Relaxed structures: P-3m1 Sc2C(0001) on R-3m RbLuO2(0001)

2 cells of Sc2C(0001) on 2 of RbLuO2(0001), with [11-20] along [11-20]; the film is strained by +1.3% and +1.3% in the plane and +0.3% along its normal. The learned potential PET-MAD placed the film on the substrate, for up to three pairs of terminations. DFT then relaxed up to 6 Å on each side of the interface, with the rest of the substrate held and the rest of the film rigid, and the same atoms of each slab alone.

The interface (6 C, 6 Lu, 12 O, 6 Rb and 12 Sc atoms), relaxed in r2SCAN+rVV10:
42
Lattice="-1.6832 2.9154 0 -5.0497 -2.9154 0 0 0 50.4" pbc="T T F"
Rb -3.459 -0.056 7.061
O -1.737 -1.001 8.94
O -5.014 -0.95 9.021
Lu -1.675 0.978 10.021
Lu -3.382 -1.951 10.125
O -3.351 0.009 11.249
O -0.026 -0.015 11.213
Rb -5.05 -0.972 13.298
Rb -1.683 -0.972 13.298
O -3.366 -1.944 15.409
O -1.683 0.972 15.409
Lu -3.366 0 16.521
Lu 0 0 16.521
O -5.05 -0.972 17.632
O -1.683 -0.972 17.632
Rb -3.366 -1.944 19.743
Rb -1.683 0.972 19.743
O -3.388 -0.012 21.809
O -5.023 -2.9 21.854
Lu -1.675 -0.967 22.901
Lu -5.061 -0.978 23.02
O -1.725 0.948 23.975
O -3.314 -1.913 24.061
Rb -3.271 0.055 25.959
Sc -5.768 -1.423 30.171
Sc -4.084 1.492 30.197
C -4.089 -0.455 31.27
C -2.398 2.465 31.262
Sc -5.772 0.519 32.58
Sc -2.401 0.521 32.582
Sc -5.894 -1.395 35.71
Sc -2.528 -1.395 35.71
C -4.208 -0.424 36.935
C -0.842 -0.424 36.935
Sc -4.208 -2.365 38.159
Sc -2.525 0.55 38.159
Sc -5.888 -1.407 41.165
Sc -2.521 -1.407 41.165
C -4.201 -0.435 42.43
C -0.835 -0.435 42.43
Sc -4.202 -2.377 43.569
Sc -2.519 0.538 43.569

The slab of R-3m RbLuO2(0001) alone (6 Lu, 12 O and 6 Rb atoms), relaxed in r2SCAN+rVV10:
24
Lattice="-1.6832 2.9154 0 -5.0497 -2.9154 0 0 0 32" pbc="T T F"
Rb -3.459 -0.056 6.539
O -1.737 -1.001 8.418
O -5.014 -0.95 8.498
Lu -1.675 0.978 9.498
Lu -3.382 -1.951 9.602
O -3.351 0.009 10.727
O -0.026 -0.015 10.69
Rb -5.05 -0.972 12.776
Rb -1.683 -0.972 12.776
O -3.366 -1.944 14.887
O -1.683 0.972 14.887
Lu -3.366 0 15.998
Lu 0 0 15.998
O -5.05 -0.972 17.11
O -1.683 -0.972 17.11
Rb -3.366 -1.944 19.221
Rb -1.683 0.972 19.221
O -3.391 -0.015 21.31
O -6.704 0.015 21.354
Lu -3.354 1.949 22.381
Lu -5.065 -0.982 22.503
O -1.726 0.946 23.489
O -4.994 1.002 23.585
Rb -3.268 0.055 25.373

The strained slab of P-3m1 Sc2C(0001) alone (6 C and 12 Sc atoms), relaxed in r2SCAN+rVV10:
18
Lattice="-1.6832 2.9154 0 -5.0497 -2.9154 0 0 0 26.88" pbc="T T F"
Sc -5.767 -1.411 6.736
Sc -4.084 1.505 6.736
C -4.085 -0.44 7.803
C -2.401 2.476 7.803
Sc -5.766 0.534 9.128
Sc -2.4 0.534 9.128
Sc -5.787 -1.394 12.223
Sc -2.42 -1.394 12.223
C -4.101 -0.423 13.448
C -0.735 -0.423 13.448
Sc -4.101 -2.364 14.672
Sc -2.417 0.551 14.672
Sc -5.781 -1.406 17.677
Sc -4.097 1.509 17.677
C -4.094 -0.434 18.943
C -2.411 2.481 18.943
Sc -5.778 0.539 20.082
Sc -2.411 0.539 20.082
